Relaxed point defects in CsZnIn2As3 (P42/mmc)

Each is one defect in a periodic cell, named by the atoms that it adds and removes. Nearby atoms may have rearranged, and its site needn't be the most stable one. Unless it was free, the lattice is the bulk crystal's, which may come from another functional.

One interstitial H atom (As24Cs8HIn16Zn8, charge +1), loosely relaxed in r2SCAN+rVV10:
57
Lattice="7.3686 7.3686 -7.379 7.3686 -7.3686 -7.379 -7.3686 7.3686 -7.379" pbc="T T T"
Zn 6.959 7.363 -20.055
As 7.39 5.668 -18.369
As 3.752 3.815 -16.637
As 3.652 10.99 -16.638
Zn 7.35 7.364 -16.525
In 3.904 1.821 -14.914
As 9.123 0.115 -14.803
Cs 0.047 3.75 -14.791
Cs 7.457 3.75 -14.761
As 13.023 -0.067 -14.685
In 11.134 1.806 -14.723
In 3.741 5.611 -14.671
As 1.726 7.307 -14.735
As 5.625 7.457 -14.713
In 3.62 9.154 -14.707
H 1.396 0.286 -13.78
Zn -0.028 7.385 -12.969
Zn 7.44 0.029 -12.935
As 3.684 3.571 -12.934
As 7.41 -1.678 -11.097
Cs 3.728 0.01 -11.125
As 7.374 1.708 -11.078
In -1.765 3.708 -11.057
In 1.732 3.698 -11.111
In 5.596 3.676 -11.079
In 9.102 3.715 -11.104
As -0.011 5.69 -11.114
As 7.32 5.683 -11.097
As -0.026 9.062 -11.093
In -1.746 11.081 -11.122
In 9.124 -3.701 -11.049
As -0.03 1.712 -10.989
Cs 3.627 7.385 -11.047
In 1.748 11.024 -11.044
Cs 10.918 0.02 -10.935
As 3.738 -3.71 -9.254
As 3.64 3.782 -9.258
Zn 7.176 7.376 -9.275
Zn 7.391 0.002 -9.228
Zn 0.027 7.364 -9.243
As -5.504 7.482 -7.859
As 5.635 0.09 -7.458
In 3.625 1.789 -7.481
In -3.658 5.575 -7.488
In 3.739 -1.75 -7.445
As 1.734 -0.051 -7.366
Cs 7.318 3.646 -7.408
Cs -0.027 3.653 -7.387
As -1.661 7.28 -7.369
In 3.602 5.609 -7.32
As 3.651 3.622 -5.551
As 3.705 -3.61 -5.538
Zn -0.002 0.031 -5.547
As -3.758 3.78 -5.548
Cs 3.735 0.012 -3.875
In -1.757 3.746 -3.757
As -0.052 1.724 -3.707

One interstitial H atom (As24Cs8HIn16Zn8, charge -1), relaxed in r2SCAN+rVV10:
57
Lattice="7.3686 7.3686 -7.379 7.3686 -7.3686 -7.379 -7.3686 7.3686 -7.379" pbc="T T T"
As 7.368 5.688 -18.477
In 5.617 3.673 -18.369
As 3.628 3.434 -16.568
In 3.642 5.558 -14.958
In 3.714 9.17 -14.96
As 13.002 0.138 -14.867
In 10.945 1.756 -14.89
As 5.607 7.324 -14.89
As 1.748 7.404 -14.84
Cs 0.057 11.087 -14.756
Cs 7.313 3.653 -14.741
In 3.584 1.585 -14.381
Zn 0.023 -0.011 -13.011
H 3.706 -0.003 -13.026
Zn 7.316 0.02 -13.019
Zn 0.029 7.368 -12.981
Zn 7.276 7.369 -12.983
As 11.008 3.53 -12.899
As 3.67 3.816 -12.925
As 3.74 10.918 -12.93
Cs 11.044 -0.001 -11.237
As 0 5.648 -11.158
Cs 3.672 7.367 -11.231
As 7.352 -1.679 -11.121
As 0.007 1.676 -11.108
As 7.365 1.676 -11.091
In 5.59 3.64 -11.083
In -1.78 3.657 -11.052
In 1.751 3.675 -11.087
As 7.306 5.649 -11.148
As 0.055 9.084 -11.146
In 1.773 11.094 -11.129
In 5.608 -3.678 -11.047
In 9.114 3.694 -11.023
Cs -3.697 7.362 -10.797
Cs 3.657 0.002 -10.463
Zn 0.069 7.361 -9.341
Zn 7.322 7.361 -9.333
As 3.639 -3.557 -9.218
Zn 0.032 0.002 -9.23
Zn 7.361 -0.016 -9.234
As 3.676 3.556 -9.217
As -3.673 3.927 -9.185
As -1.616 7.526 -7.566
In 3.795 5.609 -7.51
As -5.748 7.215 -7.53
As 1.737 7.224 -7.469
Cs 7.347 -3.754 -7.397
Cs 0.015 3.746 -7.403
As 1.721 0.044 -7.297
As 5.63 -0.042 -7.345
In 3.64 -1.785 -7.2
In 3.713 1.787 -7.199
In -3.588 5.79 -6.986
As 3.756 3.839 -5.516
As -0.019 1.711 -3.769
In 1.764 3.697 -3.71
